Relaxed structures from a DFT study of randomly placed Cu atoms on Ru sites in RuAl (Pm-3m); 6.1 per 100 lattice sites, or 12% of the Ru sites

They can include metastable forms, forms that only their symmetry keeps from distorting, and reference structures, such as a clean host or a free molecule. Many lattices were held, and may come from another functional. Learned potentials proposed many of the starting structures, and made any amorphous part.

A periodic cell (106 Al, 13 Cu and 93 Ru atoms), relaxed in PBEsol with the lattice free:
212
Lattice="0.003 -11.9309 5.9465 2.9738 -5.9681 -11.8966 14.8407 2.9774 2.9703" pbc="T T T"
Al 4.482 -7.437 -10.36
Ru 2.949 -8.973 -8.939
Ru 5.938 -8.961 -8.916
Ru 2.947 -5.99 -8.918
Ru 8.937 -5.987 -8.925
Ru 11.891 -5.974 -8.942
Ru 5.952 -5.962 -8.834
Al 4.413 -7.502 -7.466
Al 7.464 -7.511 -7.474
Al 13.387 -7.455 -7.464
Al 4.412 -4.475 -7.476
Al 7.486 -4.463 -7.483
Al 4.471 -13.368 -7.443
Al 4.456 -10.455 -7.428
Al 7.435 -10.447 -7.437
Al 10.402 -7.464 -7.447
Al 10.389 -4.477 -7.44
Al 13.342 -4.517 -7.419
Al 16.314 -4.481 -7.374
Ru 3.046 -14.941 -6.012
Cu 5.933 -14.933 -5.963
Ru 11.894 -11.91 -5.955
Ru 8.918 -8.959 -5.957
Ru 5.931 -8.916 -5.956
Ru 11.904 -8.942 -5.969
Cu 5.93 -6.031 -5.962
Ru 8.853 -5.979 -5.957
Ru 11.877 -5.998 -5.955
Ru 3.048 -2.967 -5.952
Ru 14.823 -2.971 -5.971
Cu 5.928 -2.947 -5.955
Ru 5.948 -11.962 -5.94
Ru 2.976 -11.948 -5.945
Ru 8.921 -11.936 -5.908
Ru 2.966 -8.951 -5.937
Ru 14.839 -8.974 -5.937
Ru 3.032 -5.964 -5.934
Ru 14.845 -5.973 -5.947
Ru 8.835 -2.986 -5.888
Ru 11.881 -3.012 -5.943
Al 10.434 -13.458 -4.503
Al 7.422 -13.434 -4.462
Al 13.336 -13.392 -4.488
Al 4.46 -10.444 -4.455
Al 7.401 -10.412 -4.494
Al 10.431 -10.411 -4.495
Al 10.38 -7.474 -4.462
Al 13.371 -7.464 -4.454
Al 1.51 -4.462 -4.471
Al 7.438 -4.537 -4.466
Al 10.395 -4.528 -4.504
Al 13.361 -4.482 -4.456
Al 10.413 -1.498 -4.507
Al 16.345 -1.483 -4.452
Al 4.436 -16.458 -4.427
Al 7.451 -16.434 -4.415
Al 4.448 -13.399 -4.439
Al 13.368 -10.454 -4.441
Al 16.311 -10.432 -4.416
Al 4.422 -7.504 -4.423
Al 7.458 -7.511 -4.431
Al 16.321 -7.477 -4.447
Al 4.418 -4.469 -4.42
Al 16.32 -4.473 -4.448
Al 13.343 -1.478 -4.447
Ru 5.942 -5.96 -3.054
Ru 6.028 -2.959 -3.071
Ru 3 -14.914 -3.003
Ru 5.955 -14.925 -2.954
Ru 8.929 -14.859 -2.986
Ru 11.929 -14.921 -2.978
Cu 14.841 -14.926 -2.976
Ru 14.862 -11.995 -2.978
Ru 2.946 -11.917 -2.973
Ru 6.006 -11.948 -2.991
Cu 8.934 -11.915 -2.971
Ru 11.831 -11.94 -2.977
Ru 5.943 -8.96 -2.969
Ru 8.916 -9.019 -2.966
Ru 11.881 -8.956 -2.975
Ru 14.835 -8.954 -2.954
Ru 8.909 -5.97 -2.969
Ru 11.871 -5.975 -2.984
Ru 14.846 -5.968 -2.965
Ru 2.993 -2.976 -2.96
Cu 8.901 -3.028 -2.985
Ru 11.812 -2.993 -2.989
Ru 14.845 -2.97 -2.986
Ru 2.962 -8.952 -2.911
Ru 2.975 -5.98 -2.914
Al 1.48 -4.451 -1.559
Al 10.417 -13.474 -1.457
Al 4.44 -13.384 -1.541
Al 7.433 -13.417 -1.493
Al 13.326 -13.395 -1.464
Al 16.367 -13.41 -1.472
Al 1.462 -10.453 -1.534
Al 4.49 -10.488 -1.529
Al 13.358 -10.468 -1.489
Al 16.335 -10.467 -1.498
Al 7.381 -10.42 -1.451
Al 4.497 -7.456 -1.535
Al 7.397 -7.465 -1.486
Al 10.386 -7.476 -1.487
Al 13.362 -7.456 -1.486
Al 16.325 -7.462 -1.484
Al 1.437 -7.449 -1.522
Al 7.367 -4.524 -1.479
Al 10.412 -4.515 -1.479
Al 13.365 -4.467 -1.503
Al 16.329 -4.466 -1.483
Al 4.501 -4.428 -1.542
Al 1.515 -1.456 -1.515
Al 4.463 -1.483 -1.485
Al 7.369 -1.501 -1.45
Al 10.429 -1.504 -1.462
Al 13.346 -1.485 -1.508
Al 10.42 -10.408 -1.449
Ru 8.898 -2.993 -0.08
Ru 8.907 -0.019 -0.07
Ru 5.916 -11.962 -0.01
Ru 2.921 -11.91 -0.02
Ru 8.913 -11.944 -0.015
Ru 11.852 -11.931 -0.007
Ru 14.848 -11.946 0.001
Cu 2.97 -8.994 0.012
Ru 8.879 -8.951 -0.001
Ru 14.832 -8.975 0.025
Ru 11.903 -8.93 0.008
Ru 5.853 -5.98 -0.001
Ru 8.906 -5.963 -0.023
Ru 11.88 -5.968 -0.001
Ru 14.835 -5.975 0.01
Cu 2.967 -5.896 -0.018
Ru 2.908 -3.016 0
Ru 5.916 -3 -0.015
Ru 11.873 -3.009 -0.012
Ru 14.84 -2.964 -0.019
Ru 2.951 0.023 0.043
Ru 5.924 0.01 0.011
Ru 11.872 -0.009 0.011
Ru 14.847 0.016 0.004
Ru 5.823 -8.943 0.059
Al 7.413 -10.433 1.403
Al 10.4 -10.394 1.449
Al 7.43 -7.434 1.444
Al 13.351 -1.516 1.449
Al 10.361 1.461 1.448
Al 13.358 1.496 1.412
Al 1.539 -13.444 1.516
Al 4.439 -13.375 1.526
Al 7.433 -13.355 1.456
Al 1.538 -10.474 1.536
Al 4.456 -10.513 1.497
Al 13.327 -10.486 1.47
Al 16.361 -10.491 1.451
Al 10.38 -7.464 1.491
Al 1.492 -7.421 1.512
Al 4.45 -7.426 1.514
Al 13.354 -7.433 1.485
Al 7.424 -4.489 1.456
Al 10.386 -4.48 1.481
Al 13.389 -4.467 1.495
Al 4.474 -4.439 1.516
Al 4.446 -1.499 1.494
Al 7.43 -1.5 1.453
Al 10.384 -1.498 1.467
Al 1.484 -4.467 1.554
Ru 2.98 -5.979 2.934
Ru 11.888 -2.963 2.947
Ru 2.99 -11.905 2.985
Ru 6.044 -11.884 2.973
Cu 8.913 -11.866 2.978
Ru 11.798 -11.93 2.967
Ru 14.852 -11.878 2.981
Cu 5.933 -8.956 2.984
Ru 8.842 -8.991 2.971
Ru 11.901 -8.957 2.965
Cu 14.84 -8.954 2.984
Ru 2.993 -8.939 2.981
Ru 5.958 -5.993 2.971
Ru 8.904 -5.978 2.962
Ru 11.908 -5.962 2.965
Ru 14.945 -6.013 3.049
Ru 5.971 -2.991 2.958
Ru 8.91 -2.988 2.957
Ru 14.924 -2.942 2.975
Ru 11.934 0.05 2.962
Cu 14.841 -0.003 2.974
Ru 14.785 2.909 2.961
Al 10.394 -7.453 4.446
Al 10.41 -4.478 4.431
Al 13.348 -4.442 4.414
Al 1.487 -10.517 4.463
Al 4.455 -10.507 4.472
Al 13.309 -10.468 4.477
Al 7.406 -10.417 4.537
Al 10.426 -10.394 4.489
Al 13.301 -7.454 4.455
Al 4.455 -7.387 4.465
Al 7.449 -7.429 4.495
Al 7.432 -4.482 4.455
Al 13.324 -1.528 4.475
Ru 8.911 -8.952 5.932
Ru 5.859 -8.934 5.907
Ru 14.829 -8.919 5.884
Cu 14.866 -5.968 5.943
Ru 14.821 -3.016 5.941
Ru 11.875 -8.919 5.987
Ru 11.913 -5.952 5.954
Al 7.428 -10.434 7.424
Al 13.374 -7.463 7.434

A periodic cell (106 Al, 13 Cu and 93 Ru atoms), relaxed in PBEsol with the lattice free:
212
Lattice="-2.984 5.9427 -11.881 2.9848 -11.8843 -5.9402 -14.917 -2.9693 0.0002" pbc="T T T"
Ru -0.022 -5.937 -17.735
Al -13.395 -7.366 -16.36
Al -10.497 -7.368 -16.371
Al -7.396 -7.362 -16.39
Al -7.492 -4.505 -16.375
Al -1.547 -4.406 -16.358
Al -4.477 -7.407 -16.339
Al -4.424 -4.502 -16.347
Cu -8.957 -8.88 -14.86
Ru -14.945 -5.95 -14.863
Ru -8.94 -5.965 -14.888
Ru -5.957 -5.855 -14.869
Ru -11.936 -5.846 -14.87
Cu -11.924 -2.967 -14.861
Ru -14.888 -2.932 -14.866
Ru -8.909 -2.931 -14.866
Ru -11.954 -8.868 -14.768
Ru -2.931 -5.945 -14.84
Cu 0.005 -5.915 -14.85
Cu -5.974 -2.981 -14.803
Ru -3.051 -2.969 -14.843
Al -10.442 -10.451 -13.385
Al -13.415 -10.445 -13.385
Al -7.428 -7.367 -13.352
Al -4.47 -7.409 -13.364
Al -13.428 -7.32 -13.38
Al -10.457 -7.326 -13.391
Al -10.391 -4.476 -13.35
Al -1.5 -1.482 -13.363
Al -4.47 1.473 -13.36
Al -1.511 -7.458 -13.334
Al -13.47 -4.475 -13.342
Al -7.49 -4.491 -13.326
Al -4.432 -4.499 -13.32
Al -1.524 -4.418 -13.336
Al -16.43 -1.516 -13.339
Al -13.451 -1.528 -13.338
Al -10.403 -1.528 -13.342
Al -7.463 -1.501 -13.284
Al -4.453 -1.458 -13.312
Al -7.429 1.51 -13.349
Ru -9.019 -8.896 -11.968
Ru -14.878 0.005 -11.953
Cu -11.943 -8.88 -11.914
Ru -5.977 -8.897 -11.908
Ru -2.986 -8.93 -11.871
Ru 0.02 -8.901 -11.901
Ru -8.951 -5.965 -11.858
Ru -2.958 -5.961 -11.865
Ru -14.93 -5.943 -11.868
Ru -11.93 -5.93 -11.866
Ru -5.954 -5.932 -11.858
Ru 0.059 -5.934 -11.949
Ru -14.919 -2.963 -11.882
Ru -8.949 -2.967 -11.882
Ru -5.954 -2.99 -11.884
Ru -3.001 -2.961 -11.858
Ru -11.93 -2.946 -11.918
Cu -11.929 0.008 -11.881
Ru -8.99 0.021 -11.932
Ru -5.98 -0.002 -11.868
Ru -8.928 2.982 -11.891
Ru -5.953 2.955 -11.866
Ru -2.973 2.967 -11.878
Ru -2.99 -0.001 -11.845
Ru -11.933 2.93 -11.775
Ru -14.935 2.971 -11.843
Al -7.491 -10.335 -10.467
Al -13.442 -10.42 -10.388
Al -10.455 -10.382 -10.421
Al -4.479 -10.369 -10.437
Al -7.464 -7.458 -10.392
Al -4.48 -7.46 -10.385
Al -13.445 -7.383 -10.385
Al -10.423 -7.413 -10.373
Al -1.466 -7.45 -10.405
Al -7.462 -4.456 -10.382
Al -4.47 -4.471 -10.369
Al -1.489 -4.469 -10.4
Al -13.43 -4.443 -10.39
Al -10.429 -4.447 -10.382
Al -16.392 -1.465 -10.4
Al -13.452 -1.499 -10.381
Al -10.404 -1.51 -10.375
Al -7.461 -1.49 -10.378
Al -4.499 -1.486 -10.364
Al -1.491 -1.482 -10.39
Al -16.383 1.47 -10.406
Al -13.508 1.507 -10.378
Al -10.364 1.51 -10.395
Al -7.464 1.494 -10.378
Al -4.49 1.485 -10.379
Al -4.505 4.423 -10.409
Ru -11.937 -8.905 -8.969
Ru -11.922 0.066 -8.991
Ru -11.902 -11.88 -8.924
Cu -8.998 -11.897 -8.912
Cu -6.022 -11.91 -8.915
Ru -8.962 -8.972 -8.916
Ru -5.972 -8.999 -8.916
Ru -2.973 -9.008 -8.877
Ru 0.004 -8.93 -8.911
Ru -8.951 -5.961 -8.901
Ru -5.984 -5.959 -8.904
Ru -2.976 -5.986 -8.928
Ru -11.931 -5.936 -8.913
Ru 0.022 -5.929 -8.945
Ru -14.927 -2.975 -8.894
Ru -8.938 -2.98 -8.878
Ru -2.983 -2.976 -8.904
Ru -0.011 -2.959 -8.9
Ru -11.934 -2.944 -8.927
Ru -14.915 0.016 -8.925
Ru -8.963 0.016 -8.914
Ru -5.971 -0.003 -8.879
Ru -2.973 0.015 -8.917
Ru -8.98 3.008 -8.902
Ru -5.977 2.973 -8.893
Ru -3.001 3.001 -8.919
Ru -5.967 -2.983 -8.838
Al -4.51 -7.421 -7.471
Al -1.458 -7.405 -7.491
Al -4.436 -4.516 -7.457
Al -10.491 -13.41 -7.384
Al -13.421 -10.39 -7.445
Al -10.506 -10.351 -7.407
Al -4.516 -10.395 -7.433
Al -1.39 -10.412 -7.445
Al 1.496 -10.403 -7.421
Al -7.455 -10.336 -7.38
Al -13.418 -7.42 -7.434
Al -10.446 -7.43 -7.413
Al -7.458 -7.443 -7.411
Al -13.416 -4.452 -7.431
Al -10.449 -4.466 -7.42
Al -7.484 -4.504 -7.434
Al -1.495 -4.488 -7.44
Al -13.412 -1.462 -7.441
Al -10.45 -1.461 -7.427
Al -4.448 -1.458 -7.441
Al -1.508 -1.49 -7.423
Al -7.482 -1.44 -7.43
Al -10.422 1.457 -7.394
Al -7.472 1.473 -7.403
Al -4.482 1.479 -7.408
Al -1.496 1.505 -7.436
Ru -2.965 -11.802 -6.051
Ru -11.963 -11.887 -5.955
Ru -8.964 -11.853 -6.043
Ru -5.966 -11.912 -6.049
Cu -2.965 -8.921 -5.994
Ru -0.001 -5.946 -5.967
Ru -14.93 -2.967 -5.97
Ru -11.943 -2.978 -5.955
Ru -8.922 -2.97 -5.961
Ru -2.993 -3.003 -5.966
Ru 0.015 -11.899 -5.947
Ru -11.948 -8.892 -5.93
Ru -8.951 -8.919 -5.896
Ru -5.905 -8.89 -5.924
Ru -0.061 -8.886 -5.942
Ru -2.982 -6.022 -5.943
Ru -11.95 -5.927 -5.891
Ru -8.951 -5.943 -5.899
Ru -5.963 -5.871 -5.882
Cu -5.95 -2.992 -5.941
Ru 0.001 -2.972 -5.947
Ru -14.911 0.021 -5.935
Ru -11.941 0.009 -5.896
Ru -2.975 -0.013 -5.941
Ru -5.961 -0.061 -5.845
Ru -8.952 -0.013 -5.847
Al -10.489 -10.426 -4.504
Al -7.408 -10.425 -4.513
Al -13.46 -7.451 -4.482
Al -10.443 -7.415 -4.499
Al -7.447 -7.425 -4.496
Al -4.482 -7.414 -4.48
Al 1.472 -7.422 -4.46
Al -1.489 -4.483 -4.457
Al -13.456 -4.416 -4.478
Al -10.417 -4.418 -4.463
Al -13.457 -1.519 -4.489
Al -10.469 -1.549 -4.507
Al -7.481 -1.522 -4.463
Al -4.381 -1.517 -4.462
Al -1.478 -1.509 -4.46
Al -4.42 1.504 -4.489
Al -1.485 1.485 -4.461
Al -1.456 -7.386 -4.446
Al -7.534 -4.455 -4.429
Al -4.386 -4.484 -4.448
Cu -11.923 -5.931 -2.96
Cu -5.978 -5.933 -2.954
Ru 0.004 -5.938 -2.957
Ru -14.912 -2.973 -2.971
Ru -11.942 -2.952 -2.971
Ru -5.953 -2.968 -3.048
Ru -2.968 -3.002 -2.973
Ru 0.05 -2.978 -2.967
Cu -5.895 -0.024 -2.979
Ru -2.97 -0.022 -2.979
Ru -8.954 -5.996 -2.872
Ru -3.021 -6.039 -2.948
Ru -8.951 -2.916 -2.946
Al -10.445 -4.376 -1.473
Al -7.457 -4.375 -1.482
Al -4.422 -1.53 -1.471
Al -1.47 -1.501 -1.48
Al -13.457 -4.408 -1.447
Al -10.474 -1.557 -1.422
Al -7.43 -1.545 -1.446

A periodic cell (106 Al, 13 Cu and 93 Ru atoms), relaxed in PBEsol with the lattice free:
212
Lattice="0.0033 -5.968 11.8492 -8.9396 8.952 5.9223 -11.9175 -8.9482 -2.9637" pbc="T T T"
Al -13.296 -7.427 -1.505
Al -10.45 -7.422 -1.468
Ru -14.893 -6.022 -0.069
Ru -8.952 -2.975 -0.077
Ru -11.947 -8.952 -0.003
Ru -11.935 -5.956 0.019
Ru -8.95 -5.982 -0.021
Ru -5.954 -2.98 -0.012
Al -7.494 -4.503 1.414
Al -4.471 -4.528 1.433
Al -7.504 -1.494 1.41
Al -4.472 -1.479 1.443
Al -1.404 -1.477 1.429
Al -10.423 -7.458 1.478
Al -13.368 -7.415 1.513
Al -16.386 -4.484 1.459
Al -13.415 -4.464 1.479
Al -10.418 -4.465 1.469
Al -13.427 -1.489 1.48
Al -10.426 -1.474 1.485
Al -4.513 1.536 1.461
Ru -8.898 -2.967 2.93
Cu -6.004 -3.014 2.937
Cu -2.932 -2.995 2.945
Cu -2.934 0.037 2.948
Ru -8.937 -8.965 2.955
Ru -11.901 -8.934 2.963
Ru -14.891 -5.951 2.952
Ru -8.935 -5.962 2.958
Ru -11.905 -5.946 2.975
Ru -5.977 -5.883 2.993
Ru -17.854 -2.965 2.977
Ru -14.909 -2.975 2.965
Ru -11.923 -2.98 2.966
Cu -17.88 0.003 2.96
Ru -14.982 0.024 2.979
Ru -11.938 -0.003 2.969
Ru -8.881 -0.005 2.97
Cu -6.013 0.016 2.953
Ru -5.973 2.933 2.954
Ru -8.956 2.984 2.968
Al -13.418 -10.438 4.414
Al -10.406 -10.444 4.45
Al -13.415 -7.465 4.42
Al -10.404 -7.456 4.441
Al -7.474 -7.477 4.43
Al -13.415 -4.46 4.439
Al -10.419 -4.459 4.44
Al -7.536 -4.482 4.442
Al -4.431 -4.499 4.438
Al -10.424 -1.493 4.438
Al -10.443 1.485 4.431
Al -10.451 4.474 4.437
Al -7.454 4.473 4.437
Al -16.376 -4.476 4.453
Al -19.405 -1.527 4.463
Al -16.362 -1.521 4.493
Al -13.418 -1.486 4.454
Al -7.511 -1.509 4.486
Al -4.474 -1.499 4.456
Al -1.426 -1.491 4.484
Al -13.378 1.444 4.478
Al -16.404 1.481 4.505
Al -7.49 1.532 4.474
Al -4.47 1.555 4.466
Al -13.351 4.482 4.494
Ru -5.962 -3.052 5.821
Ru -2.983 -2.987 5.828
Ru -5.965 -0.004 5.825
Ru -2.98 0.005 5.82
Ru -11.924 -11.967 5.9
Ru -14.901 -8.955 5.894
Ru -11.9 -8.939 5.901
Ru -14.892 -5.975 5.92
Ru -11.934 -5.958 5.905
Ru -8.922 -5.968 5.93
Cu -5.952 -5.961 5.928
Ru -17.877 -2.987 5.927
Ru -11.928 -2.982 5.934
Ru -8.952 -2.996 5.933
Ru -17.903 -0.017 5.885
Ru -14.899 0.005 5.937
Ru -8.956 0.005 5.937
Ru -14.884 2.984 5.88
Ru -11.906 2.97 5.913
Ru -8.943 2.978 5.927
Ru -5.961 2.996 5.929
Ru -8.93 5.957 5.912
Ru -8.905 -8.939 5.981
Ru -14.886 -2.994 5.952
Ru -11.908 -0.021 5.954
Ru -11.918 5.984 6.015
Al -10.436 -10.47 7.355
Al -13.365 -10.405 7.359
Al -16.391 -7.483 7.391
Al -13.407 -7.481 7.396
Al -10.461 -7.432 7.368
Al -7.469 -7.443 7.393
Al -16.39 -4.488 7.408
Al -13.405 -4.481 7.427
Al -10.438 -4.483 7.422
Al -7.472 -4.463 7.427
Al -4.423 -4.44 7.428
Al -1.531 -4.449 7.381
Al -19.379 -1.5 7.402
Al -16.377 -1.476 7.406
Al -13.409 -1.481 7.444
Al -10.438 -1.505 7.434
Al -7.435 -1.508 7.375
Al -4.469 -1.504 7.358
Al -16.395 1.498 7.4
Al -13.403 1.501 7.42
Al -10.437 1.5 7.422
Al -7.441 1.492 7.386
Al -4.466 1.479 7.371
Al -10.394 4.439 7.371
Al -7.448 4.483 7.406
Al -4.403 -7.381 7.463
Ru -5.967 0 8.848
Ru -11.902 -11.909 8.86
Ru -8.84 -11.892 8.889
Ru -14.899 -9.012 8.873
Ru -11.875 -8.954 8.88
Cu -8.962 -8.965 8.892
Cu -5.903 -8.875 8.922
Ru -17.877 -5.977 8.892
Ru -14.917 -5.995 8.867
Ru -11.922 -5.981 8.881
Ru -8.919 -6.038 8.875
Ru -5.958 -6.016 8.857
Ru -2.923 -5.962 8.928
Ru -20.843 -2.993 8.899
Ru -17.854 -2.971 8.874
Ru -14.911 -2.991 8.902
Ru -8.94 -2.987 8.883
Ru -5.956 -2.998 8.852
Ru -2.965 -2.972 8.92
Ru -14.902 0.033 8.922
Ru -8.926 0.002 8.872
Ru -11.917 3.039 8.89
Ru -8.916 2.991 8.881
Ru -5.952 2.97 8.888
Ru -8.989 5.956 8.896
Ru -11.928 -2.983 8.963
Ru -11.91 0.005 8.959
Al -13.452 -4.53 10.33
Al -10.398 -4.522 10.321
Al -4.485 -4.498 10.35
Al -19.317 -4.445 10.346
Al -13.452 -1.473 10.339
Al -10.397 -1.486 10.326
Al -4.501 -1.474 10.308
Al -13.417 1.537 10.3
Al -10.387 1.543 10.337
Al -10.457 -10.475 10.393
Al -7.443 -10.45 10.428
Al -13.36 -10.414 10.383
Al -16.396 -7.479 10.368
Al -13.419 -7.468 10.361
Al -10.462 -7.421 10.391
Al -7.435 -7.398 10.429
Al -4.407 -7.392 10.448
Al -16.387 -4.486 10.379
Al -7.452 -4.475 10.366
Al -1.475 -4.46 10.376
Al -16.361 -1.472 10.393
Al -7.461 -1.497 10.356
Al -7.456 1.483 10.377
Al -10.382 4.426 10.41
Al -7.447 4.467 10.384
Ru -14.893 -8.977 11.827
Ru -11.928 -5.939 11.847
Ru -8.96 -5.943 11.849
Ru -17.842 -2.984 11.846
Cu -11.92 -3.039 11.844
Ru -9.029 -2.97 11.839
Ru -5.943 -2.971 11.821
Cu -2.969 -2.962 11.839
Ru -5.955 -0.023 11.828
Cu -11.926 0.067 11.84
Ru -11.943 2.951 11.85
Ru -11.909 -8.932 11.859
Ru -17.948 -5.989 11.896
Ru -14.917 -5.968 11.851
Ru -5.945 -5.951 11.922
Ru -14.79 -2.964 11.91
Ru -9.013 0 11.851
Ru -8.936 2.971 11.92
Ru -2.934 -5.885 11.963
Ru -14.801 0.078 11.956
Al -16.366 -7.495 13.289
Al -13.43 -4.573 13.346
Al -16.393 -4.48 13.269
Al -19.332 -4.385 13.32
Al -7.499 -4.418 13.281
Al -16.366 -1.499 13.272
Al -13.392 -1.475 13.346
Al -7.471 -1.496 13.316
Al -7.428 1.437 13.299
Al -10.409 -4.509 13.375
Al -10.418 -1.493 13.377
Al -4.508 -1.485 13.353
Al -10.436 1.505 13.352
Ru -20.766 -5.941 14.738
Ru -12.004 -2.988 14.742
Cu -14.907 -3.024 14.827
Ru -11.966 0.001 14.791
Ru -8.963 0.035 14.806
Ru -5.977 -0.006 14.814
Cu -8.915 2.988 14.818
Al -7.446 1.416 16.298
Al -10.454 1.476 16.343
